Relaxed structures from a DFT study of these cases:
- tetrakis(ethylmethylamido)hafnium adsorbed on a full inhibitor layer of acetylacetone (enol) (bound by Hacac + OH* → C5H7O2* + H2O; 3.3 per nm²) on amorphous HfO2 with 6.7 OH per nm²
- the reaction Hf(NEtMe)4 → HfC12H32N4(H)* (in which the surface's O-H bond parts, with what it took from the surface in brackets; Hf(NEtMe)4 = tetrakis(ethylmethylamido)hafnium) at a full inhibitor layer of acetylacetone (enol) (bound by Hacac + OH* → C5H7O2* + H2O; 3.3 per nm²) on amorphous HfO2 with 6.7 OH per nm²
- the reaction O-H* + Hf(NEtMe)4 → O-Hf(NEtMe)3* + HNEtMe (Hf(NEtMe)4 = tetrakis(ethylmethylamido)hafnium) at a full inhibitor layer of acetylacetone (enol) (bound by Hacac + OH* → C5H7O2* + H2O; 3.3 per nm²) on amorphous HfO2 with 6.7 OH per nm²
- the reaction [C5H7O2]* + Hf(NEtMe)4 → NEtMe* + [C5H7O2]Hf(NEtMe)3* (Hf(NEtMe)4 = tetrakis(ethylmethylamido)hafnium) at a full inhibitor layer of acetylacetone (enol) (bound by Hacac + OH* → C5H7O2* + H2O; 3.3 per nm²) on amorphous HfO2 with 6.7 OH per nm²
- tetrakis(ethylmethylamido)hafnium adsorbed on a full inhibitor layer of acetylacetone (enol) (bound by Hacac + OH* → C5H7O2* + H2O; 3.3 per nm²), less one molecule per cell, on amorphous HfO2 with 6.7 OH per nm²
- the reaction Hf(NEtMe)4 → HfC12H32N4(H)* (in which the surface's O-H bond parts, with what it took from the surface in brackets; Hf(NEtMe)4 = tetrakis(ethylmethylamido)hafnium) at a full inhibitor layer of acetylacetone (enol) (bound by Hacac + OH* → C5H7O2* + H2O; 3.3 per nm²), less one molecule per cell, on amorphous HfO2 with 6.7 OH per nm²
- the reaction O-H* + Hf(NEtMe)4 → O-Hf(NEtMe)3* + HNEtMe (Hf(NEtMe)4 = tetrakis(ethylmethylamido)hafnium) at a full inhibitor layer of acetylacetone (enol) (bound by Hacac + OH* → C5H7O2* + H2O; 3.3 per nm²), less one molecule per cell, on amorphous HfO2 with 6.7 OH per nm²
- the reaction [C5H7O2]* + Hf(NEtMe)4 → NEtMe* + [C5H7O2]Hf(NEtMe)3* (Hf(NEtMe)4 = tetrakis(ethylmethylamido)hafnium) at a full inhibitor layer of acetylacetone (enol) (bound by Hacac + OH* → C5H7O2* + H2O; 3.3 per nm²), less one molecule per cell, on amorphous HfO2 with 6.7 OH per nm²

They can include metastable forms and reference structures, such as a clean host or a free molecule. Learned potentials proposed many of the starting structures, and made any amorphous part.

A slab (C32H70Hf29N4O67), relaxed in r2SCAN+rVV10 with the first 49 atoms held:
202
Lattice="11.0452 0 0 -0.3012 10.8186 0 0 0 35" pbc="T T F"
H 3.936 6.808 6
O 4.147 7.473 6.655
H 0.503 1.544 7.021
H 2.618 3.776 7.005
O 1.034 0.885 7.479
O 1.971 3.436 7.627
H 6.892 8.544 7.691
O 1.544 9.102 7.87
O 9.528 8.735 8.066
Hf 3.057 7.979 8.209
H 4.377 10.627 8.22
O 2.018 6.307 8.3
O 4.565 9.685 8.311
O 6.901 8.257 8.61
Hf -0.088 9.996 8.559
O 10.165 4.413 8.75
Hf 2.333 1.742 8.914
O 4.261 1.958 8.916
Hf 1.026 4.792 8.981
H 6.879 6.044 8.958
O 9.872 0.572 9.287
O 6.962 5.309 9.578
O 7.571 2.533 9.751
Hf 8.725 8.243 9.782
O 1.72 0.124 9.932
Hf 5.617 9.168 10.042
O 1.548 3.061 10.13
Hf 8.717 4.309 10.109
O 3.958 7.954 10.117
Hf 5.618 2.347 10.356
O 9.403 6.454 10.389
O 10.53 9.066 10.431
O 5.564 0.263 10.567
Hf 8.797 1.012 10.78
O 7.66 9.826 10.836
O 0.983 5.385 10.872
O 5.046 4.194 10.951
O 6.887 7.56 10.973
O 9.74 2.813 11.216
Hf 6.206 5.764 11.69
O 1.466 8.172 11.661
Hf 0.733 10.249 11.7
Hf -0.152 6.857 11.828
Hf 0.517 3.438 11.92
O 7.726 4.499 11.956
O 4.279 2.079 12.061
O 6.846 1.814 12.203
Hf 3.387 7.977 12.179
O 5.192 9.052 12.168
O 9.988 0.181 12.238
O 1.02 1.5 12.362
O 4.181 6.152 12.369
O 10.279 5.048 12.577
O 2.796 10.193 12.608
Hf 5.177 0.314 12.689
Hf 4.037 3.957 12.791
O 9.399 8.115 12.774
Hf 7.346 8.696 12.785
O 2.044 4.136 13.151
O 6.776 6.868 13.494
Hf 7.409 3.175 13.604
O 5.779 4.329 13.608
O 6.665 10.451 13.591
O 0.441 9.908 13.707
O 0.406 6.865 13.894
Hf 10.734 1.07 13.966
O -0.069 3.152 14.159
O 8.819 1.751 14.296
O 3.006 8.119 14.276
O 4.382 0.215 14.642
O 3.782 2.816 14.572
Hf 10.247 5.132 14.552
O 8.283 4.754 14.715
Hf 10.11 8.597 14.693
Hf 2.225 10.13 14.703
O 7.937 8.698 14.87
Hf 1.862 3.338 15.035
O 1.504 1.235 15.083
O 6.509 1.863 15.153
H 4.959 6.659 15.24
Hf 7.903 0.189 15.289
O 3.216 5.311 15.309
O 9.618 10.5 15.324
Hf 7.494 6.639 15.431
Hf 1.841 6.863 15.374
O 9.56 6.814 15.571
O 0.772 4.983 15.827
O 0.955 8.664 15.847
Hf 4.715 1.767 15.973
O 5.458 6.486 16.056
O 6.085 10.305 16.628
H 6.376 3.985 16.737
O 5.437 3.706 16.76
O 3.174 0.213 16.859
O 2.973 3.144 16.9
Hf 4.06 5.135 17.084
O 7.547 5.162 17.083
H 0.505 0.333 17.335
O 8.569 0.885 17.34
O 2.753 6.866 17.3
O 7.84 7.781 17.332
H 4.06 9.272 17.694
H 0.861 9.6 17.701
H 2.573 2.951 17.758
H 5.278 8.032 17.914
C 6.046 9.968 17.864
C 2.523 0.372 17.964
H 2.593 7.471 18.025
H 9.68 9.351 18.003
O 5.129 1.576 18.14
C 0.855 10.634 18.051
H 8.753 3.059 18.174
C 8.223 5.093 18.153
C 8.726 7.463 18.182
C 4.965 9.025 18.244
C 8.297 0.479 18.509
C 8.943 6.168 18.655
C 9.57 8.562 18.744
C 8.243 3.771 18.828
O 5.261 5.886 18.775
C 6.948 10.427 18.816
H 7.221 3.396 18.94
O 2.921 4.598 18.91
H 10.55 8.184 19.039
C 3.057 1.018 19.081
C 4.371 1.507 19.143
H 0.448 10.718 19.056
H 10.029 1.501 19.277
H 4.781 9.016 19.318
H 9.638 6.011 19.468
C 9.163 0.958 19.649
H 9.085 8.99 19.621
H 8.745 3.812 19.794
H 6.82 10.11 19.845
H 2.455 1.036 19.979
C 5.063 6.129 20
C 2.893 4.996 20.116
H 6.63 7.57 20.107
H 9.494 0.12 20.268
H 8.584 1.617 20.298
H 5.162 3.045 20.375
H 0.794 4.832 20.387
C 4.94 1.976 20.451
H 5.888 1.459 20.625
C 3.898 5.769 20.698
C 6.177 6.808 20.742
H 3.038 8.369 20.694
H 1.666 9.48 20.842
C 1.706 4.551 20.92
H 6.959 6.069 20.947
H 1.707 3.459 20.984
H 4.265 1.809 21.29
C 2.56 9.103 21.346
H 10.503 6.783 21.537
H 8.9 7.541 21.454
H 3.251 9.94 21.468
H 10.35 8.53 21.629
H 3.809 6.041 21.74
H 5.842 7.237 21.687
H 1.695 4.972 21.925
C 9.88 7.587 21.952
H 10.359 1.726 22.165
H 8.178 0.768 22.382
H 9.516 4.896 22.483
H 1.553 7.596 22.496
C 2.187 8.471 22.682
H 7.543 9.139 22.769
H 0.626 1.162 23.203
C 10.592 1.327 23.164
H 3.099 8.089 23.173
N 9.866 0.098 23.436
H 3.035 0.279 23.446
C 8.435 0.32 23.355
N 9.764 7.546 23.396
H 7.926 6.545 23.488
C 7.317 9.872 23.546
H 6.249 10.1 23.502
C 9.491 5.071 23.561
N 1.488 9.368 23.586
H 10.344 2.117 23.891
H 10.506 4.949 23.946
C 8.95 6.461 23.893
H 8.86 4.298 24.004
H 8.133 1.067 24.111
Hf 10.564 9.259 24.123
C 2.351 10.369 24.177
H 7.518 9.405 24.516
H 3.225 9.91 24.666
H 2.115 0.118 24.944
H 8.865 6.57 24.979
H 0.258 6.786 25.712
H 1.647 7.868 25.877
H 9.316 0.132 26.141
N 10.334 9.313 26.156
C 0.829 7.391 26.423
C 9.49 10.268 26.849
C -0.058 8.424 27.099
H 1.262 6.715 27.161
H 8.697 9.766 27.424
H 10.369 0.057 27.562
H 10.223 7.906 27.703
H 0.544 9.007 27.816

A slab (C32H70Hf29N4O67), relaxed in r2SCAN+rVV10 with the first 49 atoms held:
202
Lattice="11.0452 0 0 -0.3012 10.8186 0 0 0 35" pbc="T T F"
H 3.936 6.808 6
O 4.147 7.473 6.655
H 0.503 1.544 7.021
H 2.618 3.776 7.005
O 1.034 0.885 7.479
O 1.971 3.436 7.627
H 6.892 8.544 7.691
O 1.544 9.102 7.87
O 9.528 8.735 8.066
Hf 3.057 7.979 8.209
H 4.377 10.627 8.22
O 2.018 6.307 8.3
O 4.565 9.685 8.311
O 6.901 8.257 8.61
Hf -0.088 9.996 8.559
O 10.165 4.413 8.75
Hf 2.333 1.742 8.914
O 4.261 1.958 8.916
Hf 1.026 4.792 8.981
H 6.879 6.044 8.958
O 9.872 0.572 9.287
O 6.962 5.309 9.578
O 7.571 2.533 9.751
Hf 8.725 8.243 9.782
O 1.72 0.124 9.932
Hf 5.617 9.168 10.042
O 1.548 3.061 10.13
Hf 8.717 4.309 10.109
O 3.958 7.954 10.117
Hf 5.618 2.347 10.356
O 9.403 6.454 10.389
O 10.53 9.066 10.431
O 5.564 0.263 10.567
Hf 8.797 1.012 10.78
O 7.66 9.826 10.836
O 0.983 5.385 10.872
O 5.046 4.194 10.951
O 6.887 7.56 10.973
O 9.74 2.813 11.216
Hf 6.206 5.764 11.69
O 1.466 8.172 11.661
Hf 0.733 10.249 11.7
Hf -0.152 6.857 11.828
Hf 0.517 3.438 11.92
O 7.726 4.499 11.956
O 4.279 2.079 12.061
O 6.846 1.814 12.203
Hf 3.387 7.977 12.179
O 5.192 9.052 12.168
O 9.989 0.182 12.237
O 1.02 1.502 12.363
O 4.182 6.151 12.372
O 10.28 5.047 12.575
O 2.797 10.193 12.604
Hf 5.179 0.312 12.688
Hf 4.036 3.956 12.792
O 9.397 8.115 12.775
Hf 7.346 8.695 12.786
O 2.042 4.134 13.156
O 6.775 6.868 13.495
Hf 7.411 3.176 13.603
O 5.777 4.323 13.61
O 6.666 10.448 13.594
O 0.441 9.909 13.706
O 0.404 6.865 13.888
Hf 10.734 1.071 13.966
O -0.069 3.154 14.167
O 8.819 1.752 14.301
O 3.012 8.118 14.27
O 4.386 0.209 14.64
O 3.777 2.814 14.579
Hf 10.248 5.134 14.552
O 8.287 4.754 14.71
Hf 10.111 8.595 14.695
Hf 2.222 10.127 14.702
O 7.935 8.696 14.876
Hf 1.861 3.341 15.044
O 1.502 1.237 15.086
O 6.51 1.859 15.16
Hf 7.907 0.185 15.293
O 3.211 5.297 15.313
H 4.954 6.731 15.281
O 9.619 10.498 15.32
Hf 7.499 6.641 15.433
Hf 1.846 6.862 15.366
O 9.562 6.814 15.575
O 0.773 4.993 15.832
O 0.952 8.658 15.836
Hf 4.715 1.759 15.967
O 5.468 6.498 16.073
O 6.103 10.296 16.644
H 6.369 3.986 16.722
O 3.148 0.157 16.837
O 5.431 3.704 16.753
O 2.968 3.139 16.926
Hf 4.061 5.136 17.082
O 7.542 5.167 17.068
O 2.826 6.943 17.243
H 0.486 0.253 17.317
O 8.591 0.877 17.342
O 7.864 7.793 17.352
H 4.081 9.297 17.74
H 0.813 9.517 17.725
H 2.547 2.935 17.77
C 2.506 0.28 17.949
H 2.766 7.628 17.91
H 5.293 8.043 17.919
C 6.062 9.982 17.887
H 8.743 3.043 18.048
C 0.829 10.561 18.044
O 5.091 1.557 18.121
C 8.217 5.074 18.138
C 8.681 7.454 18.257
C 4.99 9.031 18.275
H 9.58 9.38 18.28
C 8.307 0.507 18.52
C 8.9 6.146 18.692
C 8.274 3.729 18.757
O 5.285 5.793 18.812
C 6.944 10.474 18.838
H 7.259 3.35 18.917
O 2.802 4.78 18.85
C 9.447 8.537 18.952
H 0.427 10.68 19.047
C 3.059 0.882 19.081
C 4.347 1.435 19.13
H 10.013 1.577 19.282
H 10.418 8.171 19.287
H 4.818 9.006 19.351
H 9.55 5.977 19.539
C 9.188 0.975 19.654
H 8.83 3.733 19.693
H 0.769 6.423 19.689
H 8.896 8.881 19.83
C 2.646 5.527 19.871
H 6.805 10.181 19.872
H 2.479 0.853 19.991
C 4.995 6.221 19.967
H 9.587 0.115 20.194
H 6.682 7.496 20.191
H 0.679 4.771 20.255
H 8.615 1.556 20.38
C 4.894 1.947 20.428
H 4.919 3.041 20.382
C 1.242 5.697 20.359
H 5.924 1.603 20.534
C 3.692 6.209 20.495
H 1.47 2.67 20.71
C 6.127 6.768 20.786
H 6.826 5.956 21.005
H 4.3 1.641 21.289
H 0.033 9.995 21.252
H 1.184 6.074 21.38
H 3.501 6.713 21.433
H -0.069 2.958 21.518
H 7.329 3.445 21.505
C 0.908 2.469 21.623
H 0.734 1.391 21.679
H 9.103 5.026 21.708
H 5.788 7.215 21.719
H 10.229 8.606 21.933
H 0.929 8.75 22.13
C -0.005 9.316 22.107
H 8.251 9.909 22.263
H 7.314 2.001 22.499
C 7.443 3.09 22.542
H 1.919 4.038 22.699
C 1.653 2.977 22.846
C 9.17 4.765 22.777
H 2.615 2.443 22.936
H 5.346 3.447 22.966
N 8.785 3.385 23.016
H 10.203 4.933 23.095
H 8.543 5.486 23.323
C 8.434 10.247 23.294
C 6.323 3.68 23.398
C -0.196 10.081 23.414
N 9.989 0.136 23.454
H 6.4 4.767 23.463
H 7.891 0.07 23.572
H 0.694 10.691 23.607
H 8.385 9.358 23.943
Hf 10.015 2.101 24.036
N 0.883 2.818 24.065
H -0.251 9.349 24.239
H 6.359 3.275 24.412
H 1.876 4.359 25.124
C 1.62 3.293 25.218
H 2.568 2.747 25.344
H 8.597 4.159 25.615
N 9.442 2.263 25.99
H 1.031 3.166 26.127
H 9.556 10.32 26.052
H 0.347 0.35 26.263
C 8.775 3.473 26.445
C 10.437 0.115 26.743
H 7.801 3.25 26.907
C 9.688 1.38 27.115
H 9.378 4.001 27.2
H 8.735 1.113 27.6
H 10.348 10.343 27.635
H 10.264 1.928 27.881

A slab (C32H70Hf29N4O67), relaxed in r2SCAN+rVV10 with the first 49 atoms held:
202
Lattice="11.0452 0 0 -0.3012 10.8186 0 0 0 35" pbc="T T F"
H 3.936 6.808 6
O 4.147 7.473 6.655
H 0.503 1.544 7.021
H 2.618 3.776 7.005
O 1.034 0.885 7.479
O 1.971 3.436 7.627
H 6.892 8.544 7.691
O 1.544 9.102 7.87
O 9.528 8.735 8.066
Hf 3.057 7.979 8.209
H 4.377 10.627 8.22
O 2.018 6.307 8.3
O 4.565 9.685 8.311
O 6.901 8.257 8.61
Hf -0.088 9.996 8.559
O 10.165 4.413 8.75
Hf 2.333 1.742 8.914
O 4.261 1.958 8.916
Hf 1.026 4.792 8.981
H 6.879 6.044 8.958
O 9.872 0.572 9.287
O 6.962 5.309 9.578
O 7.571 2.533 9.751
Hf 8.725 8.243 9.782
O 1.72 0.124 9.932
Hf 5.617 9.168 10.042
O 1.548 3.061 10.13
Hf 8.717 4.309 10.109
O 3.958 7.954 10.117
Hf 5.618 2.347 10.356
O 9.403 6.454 10.389
O 10.53 9.066 10.431
O 5.564 0.263 10.567
Hf 8.797 1.012 10.78
O 7.66 9.826 10.836
O 0.983 5.385 10.872
O 5.046 4.194 10.951
O 6.887 7.56 10.973
O 9.74 2.813 11.216
Hf 6.206 5.764 11.69
O 1.466 8.172 11.661
Hf 0.733 10.249 11.7
Hf -0.152 6.857 11.828
Hf 0.517 3.438 11.92
O 7.726 4.499 11.956
O 4.279 2.079 12.061
O 6.846 1.814 12.203
Hf 3.387 7.977 12.179
O 5.192 9.052 12.168
O 9.987 0.181 12.237
O 1.019 1.501 12.361
O 4.184 6.153 12.371
O 10.278 5.049 12.573
O 2.796 10.192 12.605
Hf 5.178 0.313 12.69
Hf 4.037 3.957 12.79
O 9.399 8.116 12.778
Hf 7.347 8.694 12.788
O 2.043 4.137 13.151
O 6.781 6.866 13.496
Hf 7.409 3.173 13.605
O 5.778 4.326 13.609
O 6.666 10.447 13.593
O 0.44 9.907 13.707
O 0.409 6.863 13.891
Hf 10.731 1.07 13.966
O -0.071 3.152 14.156
O 8.818 1.751 14.305
O 3.006 8.12 14.276
Hf 10.247 5.132 14.547
O 4.378 0.216 14.637
O 3.779 2.818 14.571
O 8.287 4.752 14.712
Hf 10.111 8.598 14.697
Hf 2.223 10.128 14.701
O 7.936 8.696 14.881
Hf 1.86 3.339 15.034
O 1.5 1.237 15.082
O 6.508 1.859 15.153
H 4.969 6.663 15.231
Hf 7.901 0.184 15.296
O 3.221 5.314 15.305
O 9.617 10.5 15.324
Hf 7.503 6.641 15.437
Hf 1.841 6.859 15.373
O 9.564 6.813 15.567
O 0.773 4.982 15.823
O 0.955 8.662 15.846
Hf 4.712 1.767 15.966
O 5.463 6.493 16.052
O 6.054 10.288 16.604
H 6.381 3.982 16.733
O 5.442 3.705 16.752
O 3.155 0.21 16.851
O 2.971 3.152 16.9
Hf 4.071 5.138 17.078
O 7.555 5.164 17.074
H 0.479 0.344 17.345
O 2.741 6.85 17.305
O 8.543 0.837 17.362
O 7.888 7.783 17.36
H 4.009 9.251 17.627
H 0.83 9.601 17.688
H 2.576 2.954 17.759
C 5.991 9.946 17.838
H 5.223 8.012 17.871
C 2.505 0.369 17.954
H 2.578 7.449 18.033
C 0.834 10.633 18.048
O 5.118 1.574 18.125
H 8.763 3.007 18.051
C 8.29 5.063 18.104
C 8.751 7.441 18.221
C 4.902 9.004 18.196
H 9.571 9.408 18.303
C 8.236 0.441 18.527
C 9.02 6.127 18.61
O 5.3 5.903 18.74
C 8.332 3.728 18.75
C 6.877 10.396 18.808
H 7.311 3.383 18.945
O 2.975 4.601 18.928
C 9.517 8.52 18.927
C 3.045 1.018 19.067
C 4.361 1.504 19.127
H 0.437 10.707 19.058
H 10.525 8.17 19.158
H 9.958 1.446 19.342
H 4.693 8.991 19.268
H 9.726 5.952 19.41
C 9.08 0.908 19.691
H 8.91 3.741 19.674
H 6.723 10.08 19.831
H 9.025 8.779 19.871
H 2.444 1.058 19.965
C 5.138 6.14 19.971
C 2.981 4.989 20.137
H 6.63 7.654 20.058
H 9.391 0.056 20.299
H 8.496 1.562 20.343
C 4.931 1.978 20.432
H 5.038 3.067 20.394
H 5.932 1.557 20.545
H 0.892 4.873 20.499
C 3.997 5.764 20.699
C 6.266 6.831 20.677
H 7.101 6.131 20.774
H 1.125 8.421 20.831
H 2.249 9.781 20.892
H 1.79 3.44 20.97
C 1.819 4.534 20.97
H 0.802 0.555 21.165
H 4.311 1.71 21.289
C 1.906 8.896 21.431
H 2.749 8.205 21.502
H 10.513 7.099 21.59
H 9.212 5.91 21.696
H 3.941 6.018 21.749
H 5.982 7.187 21.667
H 7.019 0.136 21.936
H 1.866 4.899 21.995
H 7.199 9.261 21.965
C 0.66 0.576 22.253
C 9.929 6.497 22.291
H 10.822 1.191 22.446
H 4.806 9.523 22.546
C 6.894 10.097 22.604
H 1.533 1.085 22.693
H 10.617 5.783 22.767
C 1.377 9.253 22.817
N 0.178 10.078 22.818
N 9.249 7.35 23.238
C 5.578 9.733 23.292
H 1.154 8.319 23.363
H 2.179 9.75 23.391
H 8.038 1.689 23.452
H 7.569 6.11 23.47
N 7.992 10.407 23.501
Hf 9.652 9.27 23.806
H 5.704 8.844 23.916
H 5.214 10.545 23.924
C 8.317 6.629 24.093
C 8.145 0.864 24.175
H 9.464 4.823 24.503
H 7.752 7.363 24.687
H 7.273 0.899 24.844
H 9.026 1.073 24.791
C 8.965 5.627 25.047
H 0.987 9.975 25.633
H 8.212 5.17 25.694
H 9.706 6.129 25.674
N 10.059 9.351 25.809
H 1.083 7.546 26.204
H 8.035 9.113 26.308
C 0.323 9.564 26.4
C 9.019 9.102 26.789
C 0.962 8.303 26.983
H 0.251 10.329 27.192
H 9.12 8.135 27.303
H 1.946 8.526 27.403
H 9.008 9.886 27.562
H 0.351 7.874 27.779

A slab (C20H38Hf28O67), relaxed in r2SCAN+rVV10 with the first 49 atoms held:
153
Lattice="11.0452 0 0 -0.3012 10.8186 0 0 0 30" pbc="T T F"
H 3.936 6.808 6
O 4.147 7.473 6.655
H 0.503 1.544 7.021
H 2.618 3.776 7.005
O 1.034 0.885 7.479
O 1.971 3.436 7.627
H 6.892 8.544 7.691
O 1.544 9.102 7.87
O 9.528 8.735 8.066
Hf 3.057 7.979 8.209
H 4.377 10.627 8.22
O 2.018 6.307 8.3
O 4.565 9.685 8.312
O 6.901 8.257 8.61
Hf -0.088 9.996 8.559
O 10.165 4.413 8.75
Hf 2.333 1.742 8.914
O 4.261 1.958 8.916
Hf 1.026 4.792 8.981
H 6.879 6.044 8.958
O 9.872 0.572 9.287
O 6.962 5.309 9.578
O 7.571 2.533 9.751
Hf 8.725 8.243 9.782
O 1.72 0.124 9.932
Hf 5.617 9.168 10.042
O 1.548 3.061 10.13
Hf 8.717 4.309 10.109
O 3.958 7.954 10.117
Hf 5.618 2.347 10.356
O 9.403 6.454 10.389
O 10.53 9.066 10.431
O 5.564 0.263 10.567
Hf 8.797 1.012 10.78
O 7.66 9.826 10.836
O 0.983 5.385 10.872
O 5.046 4.194 10.951
O 6.887 7.56 10.973
O 9.74 2.813 11.216
Hf 6.206 5.764 11.69
O 1.466 8.172 11.661
Hf 0.733 10.249 11.7
Hf -0.152 6.857 11.828
Hf 0.517 3.438 11.92
O 7.726 4.499 11.956
O 4.279 2.079 12.061
O 6.846 1.814 12.203
Hf 3.387 7.977 12.179
O 5.192 9.052 12.168
O 10.002 0.166 12.219
O 1.018 1.506 12.35
O 4.183 6.154 12.357
O 10.267 5.035 12.595
O 2.803 10.184 12.609
Hf 5.158 0.313 12.689
Hf 4.011 3.963 12.784
O 9.408 8.117 12.763
Hf 7.363 8.719 12.761
O 2.027 4.169 13.179
O 6.839 6.865 13.456
Hf 7.378 3.191 13.603
O 5.754 4.363 13.611
O 6.648 10.456 13.589
O 0.436 9.882 13.691
Hf 10.743 1.065 13.949
O 0.419 6.842 13.889
O 8.808 1.771 14.16
O -0.054 3.131 14.214
O 3.054 8.076 14.277
O 3.744 2.796 14.521
Hf 10.248 5.106 14.571
O 4.398 0.161 14.665
Hf 10.128 8.601 14.687
Hf 2.209 10.094 14.719
O 8.262 4.746 14.832
O 7.951 8.711 14.845
O 1.536 1.154 15.024
Hf 1.872 3.295 15.101
Hf 7.916 0.283 15.237
O 6.445 1.904 15.179
H 4.896 7.571 15.208
O 9.611 10.517 15.3
Hf 7.519 6.723 15.372
Hf 1.871 6.82 15.383
O 3.3 5.311 15.481
O 9.563 6.814 15.552
O 0.799 5 15.837
O 0.951 8.623 15.81
O 5.465 7.153 15.88
Hf 4.567 1.728 15.977
H 6.116 3.713 16.435
O 5.184 3.709 16.686
O 8.795 1.568 16.877
O 2.707 2.608 16.891
O 6.592 10.442 16.943
O 2.883 10.732 16.858
Hf 4.526 5.653 16.97
O 6.849 5.564 17.149
O 2.909 7.107 17.233
H 0.552 0.037 17.311
O 8.096 7.877 17.373
H 2.872 3.281 17.575
H 2.99 7.964 17.657
H 0.808 9.308 17.835
C 2.555 0.044 17.979
C 8.901 1.345 18.112
O 5.083 1.471 18.114
C 0.857 10.368 18.082
C 7.508 5.213 18.225
C 6.826 10.457 18.2
H 7.135 3.099 18.29
C 8.68 7.348 18.342
O 3.264 4.642 18.425
H 10.907 1.937 18.47
H 9.745 3.238 18.58
H 4.933 9.612 18.636
C 8.518 5.991 18.731
C 8.126 0.4 18.806
C 9.91 2.19 18.839
H 9.576 9.219 18.84
C 7.07 3.977 18.932
H 6.288 8.541 18.898
O 5.1 6.469 18.991
C 5.953 9.573 19.019
C 3.137 0.608 19.114
C 4.383 1.243 19.141
H 0.442 10.561 19.069
H 6.015 4.061 19.195
H 0.743 4.505 19.181
H 10.572 7.784 19.212
C 9.56 8.199 19.212
C 2.772 4.911 19.571
H 9.046 5.643 19.61
H 1.638 3.128 19.79
H 7.656 3.817 19.836
H 8.255 0.309 19.877
H 9.881 2.062 19.922
C 1.5 4.206 19.912
H 2.574 0.559 20.037
H 5.969 9.85 20.073
C 4.618 6.396 20.16
H 9.207 8.19 20.247
H 6.016 1.657 20.45
C 4.928 1.724 20.459
C 3.404 5.762 20.471
H 4.663 2.779 20.588
H 1.152 4.427 20.919
H 5.693 8.008 21.072
H 4.517 1.166 21.3
H 6.392 6.42 21.305
C 5.446 6.968 21.275
H 3.008 5.847 21.473
H 4.953 6.886 22.241
